Relaxed surfaces of MoTaO4 (P-421m)

Miller indices refer to the conventional cell with roughly a = 4.8 Å, c = 6.2 Å. A slab's termination, or an adsorbate's site, needn't be the most stable one. Unless it was free, the lattice is the bulk crystal's, which may come from another functional.

A (110) slab (16 Mo, 64 O and 16 Ta atoms), relaxed in r2SCAN+U:
96
Lattice="9.2431 0 0 -0.6195 9.2298 0 0 0 27.7582" pbc="T T F"
O 6.126 4.078 7.385
O 1.194 8.693 7.385
O 3.86 1.652 7.486
O 8.171 6.267 7.486
Ta 2.802 0.526 8.492
Ta 7.114 5.141 8.492
O 6.453 1.312 8.714
O 1.395 2.078 8.666
Mo 4.996 2.868 8.697
O 8.754 3.837 8.672
O 3.348 4.222 8.726
O 1.522 5.927 8.714
O 5.706 6.692 8.666
Mo 0.064 7.483 8.697
O 3.823 8.452 8.673
O 7.66 8.836 8.726
Mo 8.523 1.706 8.891
Mo 3.591 6.321 8.891
Ta 1.448 4.017 9.055
Ta 5.759 8.632 9.055
O 6.175 4.145 10.001
O 1.244 8.76 10.001
O 3.862 1.661 10.137
O 8.174 6.276 10.137
O 8.65 1.835 10.917
O 1.415 3.983 10.903
O 3.718 6.45 10.917
O 5.727 8.598 10.903
Ta 3.959 1.756 12.019
Mo 6.1 4.056 12.044
Ta 8.271 6.371 12.019
Mo 1.169 8.671 12.044
O 5.885 1.932 12.148
O 0.954 6.546 12.148
Mo 7.479 0.578 12.247
O 1.923 1.601 12.188
O 4.002 3.691 12.159
O 8.249 4.332 12.185
Mo 2.548 5.193 12.247
O 6.235 6.216 12.188
O 8.314 8.306 12.159
O 3.318 8.947 12.185
Ta 0.35 2.843 12.369
Ta 4.662 7.458 12.369
O 8.607 1.79 13.565
O 1.397 3.964 13.563
O 3.675 6.405 13.565
O 5.709 8.578 13.563
O 3.865 1.654 14.194
O 6.142 4.092 14.192
O 8.177 6.269 14.194
O 1.211 8.707 14.192
Ta 2.816 0.533 15.386
Ta 7.127 5.148 15.386
Mo 5.014 2.883 15.515
Mo 0.083 7.498 15.515
O 6.465 1.379 15.604
O 1.471 2.021 15.569
O 8.7 3.905 15.572
O 3.418 4.235 15.607
O 1.534 5.994 15.604
O 5.782 6.636 15.569
O 3.769 8.52 15.572
O 7.73 8.85 15.607
Mo 8.564 1.745 15.712
Ta 1.492 4.058 15.741
Mo 3.633 6.359 15.712
Ta 5.804 8.673 15.741
O 6.183 4.142 16.84
O 1.252 8.757 16.84
O 3.878 1.673 16.854
O 8.19 6.288 16.854
O 1.397 3.958 17.621
O 5.709 8.573 17.621
O 8.648 1.828 17.756
O 3.716 6.443 17.756
Ta 3.914 1.7 18.702
Ta 8.226 6.315 18.702
Mo 6.058 4.004 18.864
Mo 1.127 8.619 18.864
O 5.817 1.905 19.027
O 3.99 3.61 19.047
O 0.885 6.52 19.027
O 8.301 8.225 19.047
Mo 7.462 0.549 19.065
O 1.979 1.52 19.089
O 8.173 4.375 19.087
Mo 2.53 5.164 19.065
O 6.291 6.135 19.089
O 3.242 8.99 19.087
Ta 0.338 2.822 19.264
Ta 4.65 7.437 19.264
O 1.392 3.95 20.273
O 5.704 8.565 20.273
O 8.59 1.762 20.373
O 3.658 6.377 20.373

A (100) slab (12 Mo, 48 O and 12 Ta atoms), relaxed in r2SCAN+U:
72
Lattice="7.9144 0 0 2.1569 7.6239 0 0 0 28.7653" pbc="T T F"
O 0.895 2.967 7.395
O 5.93 6.779 7.395
O 6.272 0.727 7.474
O 3.393 4.539 7.474
Mo 7.088 2.399 8.417
Mo 4.209 6.211 8.417
Ta 4.758 0.32 8.451
Ta 1.879 4.132 8.451
O 5.115 2.138 9.217
O 2.236 5.95 9.217
O 2.792 0.423 9.351
O 7.827 4.235 9.351
O 8.063 1.31 9.879
O 2.515 3.062 9.87
O 5.184 5.122 9.879
O 7.551 6.874 9.87
Ta 1.872 1.312 10.804
Mo 4.408 3.293 10.777
Ta 6.907 5.124 10.804
Mo 9.444 7.105 10.777
O 3.658 1.522 11.748
O 6.308 3.567 11.704
O 8.694 5.334 11.748
O 3.429 7.379 11.704
O 1.141 2.603 12.225
O 6.177 6.415 12.225
O 6.342 0.606 12.29
O 3.464 4.418 12.29
Ta 4.638 0.453 13.175
Mo 7.146 2.353 13.205
Ta 1.759 4.265 13.175
Mo 4.267 6.165 13.205
O 2.854 0.333 14.148
O 5.238 2.056 14.091
O 7.889 4.145 14.148
O 2.36 5.868 14.091
O 2.5 3.061 14.616
O 7.535 6.872 14.616
O 8.106 1.235 14.675
O 5.227 5.047 14.675
Ta 1.897 1.377 15.588
Mo 4.427 3.285 15.561
Ta 6.933 5.189 15.588
Mo 9.463 7.097 15.561
O 3.665 1.517 16.538
O 6.323 3.59 16.474
O 8.701 5.329 16.538
O 3.444 7.402 16.474
O 1.138 2.61 17.017
O 6.174 6.422 17.017
O 6.369 0.613 17.064
O 3.49 4.425 17.064
Ta 4.706 0.457 17.961
Mo 7.142 2.372 17.987
Ta 1.827 4.268 17.961
Mo 4.263 6.184 17.987
O 2.847 0.319 18.893
O 5.177 2.117 18.886
O 7.883 4.131 18.893
O 2.298 5.928 18.886
O 2.427 3.142 19.414
O 7.463 6.954 19.414
O 8.061 1.372 19.544
O 5.183 5.184 19.544
Ta 1.99 1.222 20.312
Mo 4.397 3.348 20.349
Ta 7.025 5.034 20.312
Mo 9.433 7.16 20.349
O 6.227 3.682 21.288
O 3.349 7.494 21.288
O 3.375 1.854 21.372
O 8.411 5.666 21.372
